Relaxed structures from a DFT study of an O vacancy in amorphous Ga2O3

They can include metastable forms and reference structures, such as a clean host or a free molecule. Learned potentials proposed many of the starting structures, and made any amorphous part.

A periodic cell (Ga72O107, charge +2), relaxed in HSE06:
179
Lattice="12.9124 0 0 0 12.9124 0 0 0 12.9124" pbc="T T T"
O 4.157 6.903 0.121
O 4.675 3.142 0.217
Ga 0.277 3.322 0.681
O 0.447 8.853 0.78
Ga 7.965 2.067 0.883
O 11.316 3.443 0.857
O 0.89 1.647 0.971
O 7.387 10.37 0.998
Ga 8.254 11.983 1.024
O 7.054 0.486 1.142
O 9.252 5.242 1.085
O 11.512 6.269 1.339
Ga 0.909 10.54 1.314
Ga 7.449 5.165 1.365
Ga 0.455 6.44 1.374
Ga 3.893 9.575 1.474
O 2.747 10.965 1.495
Ga 10.986 0.282 1.6
O 0.192 12.223 1.617
O 1.042 4.642 1.714
O 9.976 11.635 1.726
O 9.435 1.454 1.841
O 6.994 3.405 1.762
O 4.523 5.075 1.805
Ga 3.707 12.559 1.758
Ga 5.109 3.242 2.051
Ga 4.764 7.013 2.054
O 5.467 8.861 2.09
Ga 10.681 4.636 2.2
O 3.043 8.08 2.185
O 4.868 1.33 2.298
O 6.805 6.539 2.371
O 5.073 11.598 2.65
Ga 0.771 0.851 2.753
Ga 6.827 9.973 2.818
Ga 6.388 0.234 2.91
O 2.609 0.393 3.006
O 11.78 0.988 3.069
O 0.523 7.053 3.129
O 7.73 11.744 3.146
O 0.975 10.04 3.215
Ga 1.744 8.398 3.413
O 8.588 9.356 3.426
Ga 9.472 10.987 3.418
O 9.569 3.687 3.468
Ga 0.785 4.327 3.532
Ga 9.107 1.919 3.625
O 11.938 4.908 3.636
O 1.158 2.558 3.749
O 4.278 3.302 3.764
O 7.322 1.543 3.912
Ga 3.845 1.46 3.994
O 4.689 6.602 3.952
Ga 11.765 6.787 4.079
O 9.789 6.417 4.237
Ga 6.518 6.478 4.189
Ga 3.844 5.003 4.323
O 11.213 8.53 4.266
O 2.022 5.241 4.589
Ga 1.355 11.181 4.6
O 10.824 11.281 4.614
Ga 4.74 11.39 4.565
O 0.619 12.851 4.618
O 5.31 0.236 4.682
Ga 9.22 8.141 4.669
O 6.012 10.091 4.653
Ga 11.629 0.177 4.833
Ga 9.075 4.821 4.8
O 7.225 4.881 4.769
O 9.882 0.919 4.941
O 3.127 10.666 5.006
O 2.211 8.079 5.206
O 7.337 7.686 5.294
Ga 1.226 1.856 5.476
O 2.967 1.223 5.596
Ga 6.673 1.258 5.666
Ga 11.444 9.761 5.66
O 12.327 1.79 5.823
O 12.499 6.435 5.903
Ga 1.452 6.554 5.877
O 0.316 10.413 5.911
O 4.764 4.977 5.972
Ga 6.414 9.061 6.107
O 7.903 2.718 6.169
Ga 6.337 3.934 6.16
O 9.71 8.872 6.292
O 9.94 4.574 6.426
Ga 2.998 9.306 6.434
O 5.359 2.335 6.49
O 7.72 0.041 6.639
Ga 9.481 0.535 6.678
O 1.823 3.063 6.835
O 4.695 8.631 6.943
O 11.014 12.487 7.008
Ga 3.535 2.191 7.134
Ga 11.379 5.544 7.066
O 5.075 11.853 7.23
O 2.25 5.771 7.345
Ga 11.892 2.463 7.404
O 7.381 9.972 7.358
Ga 8.767 3.59 7.548
O 7.212 4.724 7.611
Ga 4.018 5.354 7.551
O 11.836 9.265 7.561
O 2.467 10.697 7.603
Ga 6.807 11.709 7.636
O 1.641 8.386 7.745
Ga 0.63 10.028 7.717
O 10.047 2.042 7.775
O 12.367 4.201 7.832
Ga 10.325 8.352 7.931
Ga 1.331 4.311 8.155
Ga 3.585 11.971 8.214
O 2.978 0.822 8.324
O 3.931 3.708 8.37
O 10.52 6.499 8.411
Ga 11.874 12.652 8.607
O 5.127 6.312 8.664
Ga 4.927 8.185 8.743
O 12.604 1.472 8.766
O 0.151 11.328 9.07
Ga 6.596 5.297 9.193
O 7.56 11.715 9.298
O 9.088 3.877 9.364
Ga 1.774 7.744 9.444
O 9.396 8.816 9.388
Ga 7.785 9.807 9.352
O 6.135 9.105 9.603
Ga 9.915 1.786 9.69
O 1.578 3.424 9.715
O 1.176 6.06 9.705
O 8.142 1.413 9.844
Ga 9.606 5.602 9.811
O 10.547 0.007 9.867
O 3.552 8.079 10.033
Ga 2.542 0.766 10.133
O 7.851 6.283 10.1
O 3.377 11.966 10.141
Ga 4.052 3.578 10.179
O 6.007 3.888 10.253
Ga 0.117 2.479 10.439
O 0.77 8.901 10.557
O 3.797 1.906 10.806
O 11.145 2.611 10.793
Ga 7.33 2.731 10.832
Ga 0.089 10.619 10.786
Ga 7.349 12.718 10.862
O 0.984 0.94 11.081
Ga 1.53 5.12 11.23
Ga 9.924 9 11.242
O 8.381 10.033 11.211
O 3.427 4.866 11.331
O 11.169 10.522 11.276
O 10.339 5.287 11.462
O 6.384 1.306 11.582
O 6.047 11.448 11.575
Ga 10.423 12.184 11.556
Ga 4.343 8.131 11.724
Ga 4.214 11.433 11.685
Ga 7.366 6.878 11.825
O 11.28 7.825 11.767
O 0.411 3.787 11.857
O 6.181 8.238 11.999
Ga 0.143 8.08 12.094
O 8.586 2.919 12.249
Ga 10.36 3.582 12.179
Ga 6.884 9.909 12.236
O 0.924 11.348 12.208
O 8.733 12.53 12.151
Ga 4.75 1.523 12.352
O 8.896 7.658 12.403
O 1.018 6.492 12.506
O 3.992 9.777 12.466
O 6.557 5.429 12.629
O 11.447 0.33 12.7
Ga 0.438 0.153 12.767
Ga 4.595 5.08 12.834
O 3.896 12.89 12.844
Ga 10.304 6.564 12.886

A periodic cell (Ga72O107), relaxed in r2SCAN:
179
Lattice="12.9124 0 0 0 12.9124 0 0 0 12.9124" pbc="T T T"
Ga 4.501 5.083 0.084
Ga 10.164 6.619 0.093
O 4.298 6.939 0.317
O 4.422 3.186 0.398
Ga 8.295 11.711 0.477
Ga 7.853 1.834 0.605
Ga 0.346 3.314 0.669
O 0.59 8.815 0.792
O 0.975 1.639 0.95
O 11.391 3.443 0.912
O 7.156 0.111 1.116
O 9.256 5.229 1.134
O 2.879 10.957 1.106
Ga 1.073 10.527 1.236
Ga 7.46 5.011 1.358
O 11.48 6.323 1.442
Ga 0.435 6.469 1.357
Ga 10.837 0.319 1.52
Ga 4.349 9.834 1.627
O 9.84 11.608 1.637
O 0.335 12.195 1.556
O 9.373 1.509 1.69
O 6.976 3.218 1.669
O 1.103 4.677 1.665
Ga 3.696 12.563 1.726
Ga 5.134 3.102 2.129
O 4.461 5.056 2.068
Ga 10.712 4.637 2.233
Ga 4.912 7.11 2.181
O 5.886 8.851 2.226
O 4.906 1.172 2.326
O 3.367 8.363 2.336
O 6.841 6.373 2.414
O 5.063 11.448 2.36
Ga 0.776 0.799 2.702
Ga 6.391 12.824 2.839
O 11.767 0.923 2.958
O 2.602 0.184 3.098
O 0.604 7.147 3.1
O 1.179 10.142 3.191
O 7.622 11.418 3.271
O 9.588 3.635 3.449
Ga 1.903 8.467 3.405
Ga 9.45 10.941 3.362
Ga 8.99 1.904 3.472
Ga 0.857 4.26 3.469
Ga 6.883 9.698 3.518
O 12.03 4.869 3.615
O 1.225 2.489 3.687
O 8.73 9.249 3.732
O 7.274 1.352 3.834
O 4.339 3.139 3.823
Ga 11.835 6.766 4.038
Ga 3.898 1.286 4.055
Ga 3.944 4.969 4.106
O 9.854 6.333 4.082
O 4.77 6.673 4.057
Ga 6.579 6.37 4.242
O 2.112 5.194 4.464
O 11.205 8.504 4.452
O 10.884 11.291 4.478
Ga 1.574 11.333 4.556
O 0.589 12.892 4.625
O 5.337 0.019 4.669
Ga 11.597 0.245 4.783
O 9.817 0.903 4.788
O 7.26 4.757 4.781
Ga 9.118 4.778 4.779
Ga 9.336 7.933 4.93
O 5.964 9.936 5.121
O 2.208 8.048 5.214
O 3.188 10.635 5.171
O 7.373 7.638 5.294
Ga 1.221 1.817 5.453
Ga 11.707 9.918 5.486
Ga 4.828 11.357 5.47
O 2.954 1.096 5.624
Ga 6.677 1.149 5.617
O 12.274 1.899 5.699
Ga 1.464 6.46 5.739
O 12.531 6.423 5.813
O 4.759 4.891 5.89
O 0.499 10.494 5.88
O 7.904 2.614 6.182
Ga 6.285 3.819 6.17
O 5.351 2.19 6.45
O 9.911 4.591 6.429
Ga 6.377 8.67 6.526
Ga 9.444 0.667 6.566
Ga 2.902 9.205 6.555
O 7.759 12.845 6.594
O 9.876 7.447 6.664
O 11.018 12.596 6.843
O 1.788 2.938 6.869
Ga 11.219 5.801 7.017
O 4.536 8.514 7.131
Ga 3.522 2.016 7.218
Ga 11.851 2.599 7.29
O 2.184 5.72 7.251
O 5.197 11.743 7.269
O 11.629 9.552 7.382
O 7.618 9.876 7.394
Ga 8.72 3.641 7.54
Ga 3.946 5.265 7.453
O 7.133 4.666 7.616
O 10.021 2.099 7.7
O 12.309 4.324 7.672
Ga 0.609 10.142 7.726
Ga 6.999 11.585 7.708
O 1.386 8.404 7.763
O 2.507 10.627 7.771
Ga 1.233 4.319 8.086
O 6.724 7.653 8.248
Ga 10.569 8.282 8.155
O 3.92 3.612 8.311
O 3.219 0.593 8.391
Ga 11.822 12.781 8.479
O 12.584 1.572 8.661
Ga 3.887 11.449 8.656
O 4.737 6.187 8.798
O 10.957 6.501 8.762
Ga 6.564 5.761 8.971
Ga 4.857 8.173 9.04
O 0.023 11.404 9.027
Ga 7.784 8.949 9.101
O 9.285 3.926 9.321
O 7.423 11.943 9.43
Ga 1.61 7.758 9.464
O 5.055 10.07 9.463
Ga 9.857 2.001 9.641
O 9.566 8.752 9.629
O 10.449 0.172 9.699
O 1.534 3.482 9.673
O 1.095 6.043 9.656
O 8.008 1.741 9.817
Ga 9.788 5.625 9.91
Ga 2.662 0.768 10.126
Ga 4.179 3.768 10.117
O 8.001 6.148 10.124
O 6.036 4.184 10.196
O 3.272 8.11 10.217
Ga 0.132 2.472 10.391
O 3.301 11.932 10.403
O 0.412 8.868 10.485
Ga 6.718 10.418 10.551
O 3.925 2.023 10.724
Ga 12.814 10.645 10.732
Ga 7.293 0.261 10.814
O 11.169 2.604 10.823
Ga 7.371 3.161 10.87
O 5.796 7.645 10.881
O 1.045 0.959 11.038
Ga 1.502 5.103 11.16
O 10.99 10.682 11.213
O 3.399 4.894 11.406
Ga 10.431 12.417 11.405
O 10.485 5.361 11.586
Ga 9.693 9.182 11.563
O 6.065 11.845 11.567
Ga 7.187 6.785 11.714
O 0.413 3.767 11.845
Ga 4.255 8.085 11.808
O 6.514 1.722 11.931
Ga 4.243 11.447 11.901
O 8.78 0.059 12.004
Ga 0.009 8.119 12.134
O 0.823 11.304 12.125
O 8.663 3.085 12.238
Ga 10.459 3.62 12.23
O 11.087 8.086 12.18
O 8.338 10.303 12.224
Ga 4.693 1.684 12.35
O 0.894 6.5 12.448
O 8.657 7.603 12.411
O 4.564 9.739 12.575
Ga 0.485 0.139 12.728
O 11.484 0.366 12.679
O 6.482 5.352 12.699
O 3.872 0.141 12.846

A periodic cell (Ga72O107), relaxed in HSE06:
179
Lattice="12.9124 0 0 0 12.9124 0 0 0 12.9124" pbc="T T T"
Ga 4.5 5.089 0.078
Ga 10.161 6.617 0.084
O 4.304 6.947 0.309
O 4.432 3.187 0.388
Ga 8.317 11.708 0.483
Ga 7.856 1.838 0.625
Ga 0.332 3.317 0.663
O 0.575 8.849 0.797
O 0.952 1.646 0.943
O 11.38 3.458 0.904
O 7.181 0.109 1.119
O 9.246 5.238 1.135
O 2.879 10.962 1.147
Ga 7.452 5.022 1.349
Ga 1.078 10.539 1.25
O 11.467 6.319 1.436
Ga 0.416 6.442 1.368
Ga 10.841 0.316 1.522
Ga 4.345 9.836 1.638
O 0.344 12.202 1.553
O 9.381 1.508 1.7
O 6.974 3.229 1.664
O 1.084 4.663 1.676
O 9.848 11.612 1.655
Ga 3.711 12.567 1.727
O 4.456 5.057 2.049
Ga 5.134 3.109 2.118
Ga 10.7 4.644 2.229
Ga 4.903 7.106 2.176
O 5.875 8.853 2.24
O 4.936 1.179 2.322
O 3.366 8.359 2.342
O 6.826 6.372 2.412
O 5.071 11.453 2.363
Ga 0.785 0.802 2.693
Ga 6.403 12.825 2.836
O 11.774 0.905 2.959
O 2.618 0.249 3.06
O 0.592 7.147 3.095
O 1.179 10.132 3.204
O 7.627 11.413 3.267
Ga 1.898 8.457 3.403
Ga 9.452 10.933 3.367
Ga 9.006 1.901 3.482
O 9.584 3.639 3.45
Ga 0.841 4.257 3.479
Ga 6.881 9.703 3.52
O 12.021 4.881 3.608
O 1.194 2.49 3.699
O 8.725 9.251 3.741
O 7.295 1.34 3.836
O 4.333 3.146 3.805
Ga 3.912 1.293 4.043
O 4.763 6.653 4.048
Ga 11.829 6.771 4.045
Ga 3.934 4.962 4.112
O 9.85 6.337 4.084
Ga 6.571 6.377 4.237
O 2.103 5.194 4.463
O 11.197 8.504 4.465
O 10.874 11.287 4.497
Ga 1.555 11.3 4.58
O 0.607 12.873 4.608
O 5.343 0.025 4.666
Ga 11.61 0.234 4.772
O 9.836 0.908 4.799
O 7.258 4.778 4.79
Ga 9.111 4.783 4.773
Ga 9.329 7.93 4.93
O 5.96 9.947 5.119
O 2.197 8.047 5.221
O 3.184 10.638 5.179
O 7.358 7.647 5.287
Ga 1.232 1.792 5.445
Ga 11.69 9.913 5.505
Ga 4.824 11.366 5.462
O 2.968 1.095 5.61
Ga 6.685 1.157 5.613
O 12.292 1.847 5.721
Ga 1.461 6.456 5.744
O 12.528 6.421 5.812
O 4.748 4.884 5.896
O 0.48 10.488 5.894
O 7.891 2.629 6.171
Ga 6.283 3.827 6.171
O 5.353 2.193 6.441
O 9.905 4.592 6.419
Ga 6.374 8.682 6.523
Ga 9.459 0.637 6.567
Ga 2.904 9.204 6.562
O 7.762 12.856 6.594
O 9.87 7.45 6.66
O 1.8 2.908 6.859
O 11.016 12.571 6.863
Ga 11.219 5.787 7.01
O 4.539 8.522 7.133
Ga 3.534 2.003 7.209
Ga 11.839 2.577 7.286
O 2.172 5.696 7.25
O 5.194 11.747 7.26
O 11.631 9.534 7.391
O 7.61 9.886 7.389
Ga 8.722 3.636 7.526
Ga 3.938 5.255 7.461
O 12.314 4.303 7.63
O 7.132 4.656 7.621
O 10.012 2.082 7.689
Ga 0.608 10.139 7.734
Ga 6.992 11.594 7.696
O 1.403 8.417 7.784
O 2.505 10.636 7.764
Ga 1.232 4.274 8.05
O 6.725 7.662 8.247
Ga 10.566 8.268 8.152
O 3.907 3.606 8.318
O 3.225 0.596 8.393
Ga 11.82 12.776 8.491
Ga 3.883 11.459 8.645
O 12.566 1.572 8.67
O 10.947 6.486 8.747
O 4.748 6.187 8.785
Ga 6.567 5.76 8.961
Ga 4.868 8.177 9.037
O 0.02 11.398 9.029
Ga 7.791 8.956 9.091
O 9.317 3.921 9.288
O 7.393 11.969 9.416
Ga 1.624 7.779 9.488
O 5.048 10.079 9.451
Ga 9.861 2.004 9.637
O 9.565 8.745 9.622
O 10.452 0.177 9.708
O 1.503 3.506 9.664
O 1.095 6.082 9.688
O 8.017 1.748 9.837
Ga 9.786 5.612 9.9
Ga 2.665 0.769 10.126
Ga 4.18 3.765 10.121
O 7.999 6.131 10.115
O 6.033 4.172 10.199
O 3.296 8.113 10.218
Ga 0.127 2.481 10.394
O 3.321 11.944 10.398
O 0.438 8.882 10.517
Ga 6.7 10.431 10.512
O 3.918 2.024 10.73
Ga 12.828 10.651 10.741
Ga 7.306 0.257 10.823
O 11.164 2.606 10.829
Ga 7.348 3.142 10.891
O 5.812 7.666 10.88
O 1.051 0.975 11.033
Ga 1.499 5.116 11.161
O 11.005 10.683 11.204
O 3.394 4.887 11.407
Ga 10.436 12.409 11.405
O 10.466 5.354 11.58
Ga 9.704 9.182 11.564
O 6.082 11.834 11.567
Ga 7.193 6.784 11.701
O 0.42 3.774 11.845
Ga 4.274 8.099 11.808
O 6.509 1.707 11.935
Ga 4.263 11.454 11.891
O 8.789 0.045 12.002
O 0.837 11.33 12.117
O 8.65 3.081 12.246
Ga 10.444 3.619 12.227
Ga 0.012 8.125 12.155
O 11.09 8.08 12.176
Ga 4.69 1.683 12.35
O 8.382 10.295 12.259
O 8.662 7.595 12.393
O 0.891 6.507 12.476
O 4.539 9.753 12.582
Ga 0.482 0.146 12.726
O 11.482 0.352 12.684
O 6.479 5.364 12.692
O 3.891 0.132 12.847

A periodic cell (Ga72O107), relaxed in r2SCAN:
179
Lattice="12.9124 0 0 0 12.9124 0 0 0 12.9124" pbc="T T T"
Ga 10.265 6.592 0.026
Ga 4.533 5.02 0.062
O 4.156 6.871 0.242
O 4.445 3.116 0.383
Ga 0.323 3.299 0.621
Ga 7.77 1.901 0.682
O 7.415 10.179 0.662
Ga 8.148 11.84 0.678
O 11.37 3.432 0.845
O 0.913 1.622 0.944
O 0.466 8.835 0.862
O 9.259 5.185 1.07
O 2.805 10.95 1.149
O 7.063 0.271 1.252
Ga 1.008 10.53 1.296
Ga 7.454 5.001 1.388
O 11.498 6.271 1.386
Ga 0.441 6.436 1.389
Ga 10.819 0.395 1.508
O 1.097 4.64 1.642
O 9.83 11.705 1.593
O 0.254 12.19 1.562
O 9.342 1.556 1.719
O 6.93 3.247 1.744
Ga 4.209 9.83 1.672
Ga 3.687 12.559 1.709
O 4.442 5.022 1.978
Ga 4.732 7.021 2.113
Ga 5.067 3.118 2.157
Ga 10.687 4.586 2.207
O 5.657 8.743 2.169
O 6.804 6.413 2.323
O 3.208 8.302 2.264
O 5.045 11.437 2.333
O 4.839 1.179 2.401
Ga 7.183 9.653 2.473
Ga 0.759 0.769 2.702
O 11.749 0.945 2.976
Ga 6.348 12.782 2.974
O 2.573 0.122 3.104
O 0.56 7.101 3.12
O 8.918 9.183 3.09
O 1.166 10.158 3.243
O 7.633 11.358 3.237
Ga 9.491 10.959 3.278
O 9.533 3.649 3.448
Ga 1.817 8.455 3.416
Ga 8.959 1.9 3.528
Ga 0.858 4.218 3.45
O 12.021 4.816 3.575
O 1.238 2.454 3.665
O 7.256 1.324 3.909
O 4.339 3.17 3.893
O 4.684 6.623 3.993
Ga 3.886 1.235 4.067
O 9.888 6.335 4.085
Ga 11.815 6.703 4.053
Ga 6.518 6.502 4.151
Ga 3.92 4.947 4.285
O 11.236 8.464 4.433
O 10.874 11.273 4.446
O 2.075 5.177 4.47
Ga 9.301 8.06 4.555
Ga 1.635 11.321 4.619
O 0.587 12.869 4.639
Ga 11.585 0.231 4.785
O 9.795 0.871 4.834
Ga 9.061 4.816 4.767
O 7.208 4.889 4.753
O 5.34 12.903 4.77
O 7.478 7.741 4.983
O 2.108 8.055 5.21
O 3.261 10.623 5.294
Ga 1.226 1.777 5.423
Ga 11.675 9.908 5.475
O 6.146 9.96 5.465
O 2.969 1.094 5.632
Ga 6.655 1.219 5.698
O 12.29 1.877 5.715
Ga 1.443 6.442 5.745
Ga 4.987 11.28 5.659
O 12.508 6.341 5.822
O 0.483 10.494 5.896
O 4.75 5.033 6.02
O 7.88 2.75 6.093
Ga 6.295 3.964 6.177
O 9.985 4.592 6.364
O 9.251 8.68 6.363
O 5.346 2.331 6.518
Ga 7.299 9.006 6.497
Ga 9.415 0.544 6.608
Ga 2.85 9.138 6.595
O 1.826 3.029 6.719
O 7.658 0.121 6.839
O 11.002 12.511 6.848
Ga 3.528 2.237 7.113
Ga 11.467 5.479 7.065
Ga 11.923 2.483 7.349
O 2.184 5.789 7.261
O 4.088 7.942 7.279
O 11.636 9.445 7.322
Ga 8.796 3.619 7.475
Ga 4.024 5.903 7.466
O 5.112 11.872 7.477
O 7.255 4.749 7.584
O 10.044 2.05 7.674
Ga 0.538 10.055 7.727
O 1.319 8.361 7.8
O 7.829 10.468 7.818
O 2.472 10.572 7.843
O 12.476 4.171 7.857
Ga 10.274 8.366 7.861
O 6.886 7.983 8.065
Ga 1.566 4.236 8.164
O 2.99 0.841 8.291
O 3.725 3.928 8.305
Ga 6.864 11.979 8.276
O 10.667 6.526 8.354
Ga 3.523 11.944 8.406
Ga 11.756 12.665 8.509
O 12.549 1.428 8.709
Ga 5.067 8.248 8.845
O 5.013 6.276 9.01
O 12.893 11.313 9.03
Ga 6.66 5.513 9.094
O 9.348 3.945 9.234
Ga 7.639 9.323 9.263
Ga 1.752 7.724 9.457
O 9.45 8.539 9.457
Ga 9.873 1.951 9.615
O 1.615 3.084 9.619
O 10.398 0.083 9.73
O 1.318 5.941 9.692
O 5.765 9.727 9.705
O 8.078 1.642 9.814
Ga 9.746 5.676 9.787
Ga 2.512 1.107 10.064
Ga 4.183 3.787 10.062
O 6.07 4.014 10.152
O 7.969 6.163 10.194
O 3.439 8.124 10.166
O 3.281 12.14 10.253
Ga 0.057 2.458 10.409
O 0.609 8.851 10.534
Ga 7.222 12.821 10.607
O 4.001 2.039 10.664
Ga 12.852 10.588 10.737
O 11.136 2.599 10.82
Ga 7.33 2.925 10.888
O 8.171 9.976 10.981
O 0.966 0.96 11.093
O 11.002 10.564 11.199
Ga 1.58 5.19 11.322
Ga 9.78 9.01 11.261
O 3.439 4.855 11.405
Ga 10.37 12.282 11.431
O 10.449 5.349 11.472
O 6.125 8.03 11.595
O 6.015 11.74 11.648
Ga 4.164 11.546 11.74
O 0.455 3.811 11.797
Ga 4.265 8.07 11.796
O 6.52 1.576 11.928
Ga 7.338 6.734 11.881
O 11.197 7.95 11.937
Ga 6.52 9.905 11.869
O 8.644 12.595 11.943
O 0.806 11.283 12.14
Ga 10.374 3.634 12.195
Ga 0.083 8.145 12.154
Ga 4.715 1.633 12.31
O 8.619 3.025 12.254
O 0.995 6.547 12.517
O 8.805 7.638 12.469
O 4.489 9.82 12.506
O 11.412 0.335 12.645
Ga 0.425 0.113 12.726
O 6.503 5.281 12.676
O 3.793 0.145 12.822

A periodic cell (Ga72O107), relaxed in HSE06:
179
Lattice="12.9124 0 0 0 12.9124 0 0 0 12.9124" pbc="T T T"
Ga 4.542 5.03 0.039
Ga 10.265 6.595 0.015
O 4.16 6.882 0.228
O 4.467 3.116 0.362
Ga 0.309 3.306 0.616
Ga 7.785 1.91 0.703
O 7.423 10.183 0.656
Ga 8.157 11.84 0.68
O 11.36 3.454 0.836
O 0.882 1.629 0.937
O 0.459 8.864 0.863
O 9.25 5.198 1.069
O 2.812 10.953 1.172
O 7.088 0.277 1.254
Ga 1.018 10.538 1.309
Ga 7.447 5.014 1.377
O 11.486 6.275 1.381
Ga 0.424 6.415 1.399
Ga 10.822 0.388 1.511
O 9.833 11.704 1.598
O 0.268 12.194 1.557
O 9.356 1.556 1.733
O 6.933 3.261 1.736
O 1.079 4.631 1.653
Ga 4.213 9.831 1.678
Ga 3.7 12.565 1.704
O 4.459 5.026 1.936
Ga 5.068 3.134 2.139
Ga 4.735 7.013 2.102
Ga 10.675 4.598 2.202
O 5.66 8.745 2.17
O 6.799 6.411 2.328
O 3.22 8.301 2.276
O 5.049 11.445 2.333
O 4.874 1.192 2.398
Ga 7.187 9.652 2.46
Ga 0.766 0.773 2.692
O 11.757 0.918 2.978
Ga 6.357 12.786 2.97
O 2.588 0.202 3.056
O 0.552 7.105 3.116
O 8.917 9.183 3.085
O 7.637 11.353 3.223
O 1.18 10.149 3.253
Ga 9.491 10.953 3.274
O 9.53 3.655 3.45
Ga 1.822 8.443 3.416
Ga 8.977 1.9 3.54
Ga 0.844 4.222 3.461
O 12.012 4.832 3.567
O 1.202 2.46 3.675
O 7.28 1.311 3.913
O 4.319 3.186 3.866
Ga 3.897 1.251 4.049
O 4.681 6.593 3.978
O 9.884 6.339 4.095
Ga 11.809 6.711 4.06
Ga 6.513 6.506 4.151
Ga 3.907 4.942 4.317
O 11.225 8.464 4.439
O 2.062 5.18 4.481
Ga 9.29 8.059 4.549
O 10.856 11.269 4.462
O 0.608 12.849 4.625
Ga 1.61 11.282 4.654
Ga 11.599 0.219 4.782
O 9.817 0.882 4.845
Ga 9.058 4.819 4.767
O 7.21 4.909 4.779
O 5.346 12.909 4.766
O 7.466 7.759 4.968
O 2.098 8.054 5.219
O 3.25 10.626 5.312
Ga 1.24 1.761 5.414
Ga 11.643 9.901 5.493
O 6.136 9.976 5.476
O 2.984 1.1 5.616
Ga 6.663 1.221 5.691
O 12.313 1.829 5.736
Ga 4.979 11.293 5.658
O 12.502 6.34 5.824
Ga 1.435 6.443 5.758
O 0.451 10.485 5.91
O 4.747 5.033 6.032
O 7.88 2.755 6.088
Ga 6.297 3.966 6.185
O 9.978 4.593 6.361
O 9.244 8.682 6.355
O 5.347 2.333 6.496
Ga 7.296 9.022 6.489
Ga 9.424 0.539 6.608
Ga 2.844 9.132 6.611
O 1.839 3.01 6.711
O 7.665 0.136 6.839
O 10.996 12.502 6.866
Ga 3.536 2.224 7.11
Ga 11.459 5.474 7.062
Ga 11.924 2.468 7.349
O 2.179 5.776 7.267
O 4.075 7.934 7.291
O 11.624 9.427 7.329
Ga 8.799 3.612 7.469
Ga 4.018 5.898 7.478
O 5.109 11.877 7.477
O 7.245 4.716 7.608
O 10.049 2.045 7.673
Ga 0.522 10.047 7.734
O 12.479 4.161 7.821
O 1.322 8.37 7.818
O 7.831 10.481 7.816
O 2.46 10.579 7.837
Ga 10.256 8.355 7.856
O 6.883 8.01 8.047
Ga 1.561 4.213 8.136
O 2.991 0.835 8.294
O 3.734 3.914 8.303
O 10.654 6.518 8.346
Ga 6.868 11.99 8.269
Ga 3.522 11.938 8.399
Ga 11.755 12.666 8.518
O 12.543 1.429 8.718
Ga 5.081 8.241 8.838
O 5.028 6.273 9.002
O 12.88 11.302 9.032
Ga 6.642 5.459 9.119
O 9.365 3.943 9.219
Ga 7.638 9.336 9.253
Ga 1.758 7.745 9.479
O 9.442 8.533 9.451
Ga 9.883 1.954 9.615
O 1.608 3.114 9.613
O 10.409 0.091 9.743
O 1.309 5.981 9.716
O 5.772 9.714 9.706
O 8.093 1.647 9.82
Ga 9.735 5.671 9.778
Ga 2.52 1.068 10.073
Ga 4.151 3.766 10.067
O 6.05 3.984 10.177
O 7.957 6.147 10.184
O 3.454 8.125 10.167
O 3.292 12.129 10.248
Ga 0.067 2.469 10.41
O 0.621 8.863 10.562
Ga 7.227 12.817 10.613
O 3.983 2.026 10.671
Ga 12.854 10.59 10.744
O 11.142 2.608 10.819
Ga 7.322 2.9 10.898
O 8.182 9.973 10.971
O 0.974 0.975 11.093
Ga 9.787 9.008 11.248
O 11.007 10.563 11.199
Ga 1.573 5.207 11.324
O 3.43 4.848 11.404
Ga 10.371 12.275 11.432
O 10.43 5.35 11.465
O 6.133 8.045 11.609
O 6.022 11.726 11.639
Ga 4.178 11.541 11.735
O 0.462 3.819 11.799
Ga 4.276 8.089 11.794
O 6.52 1.548 11.918
Ga 7.344 6.745 11.865
O 11.2 7.951 11.935
Ga 6.539 9.906 11.864
O 8.649 12.579 11.943
O 0.811 11.307 12.127
Ga 10.367 3.637 12.187
Ga 0.082 8.148 12.171
Ga 4.721 1.627 12.306
O 8.614 3.019 12.258
O 8.813 7.639 12.449
O 0.986 6.55 12.539
O 4.482 9.828 12.51
Ga 0.419 0.118 12.723
O 11.409 0.324 12.651
O 6.509 5.303 12.666
O 3.813 0.134 12.818
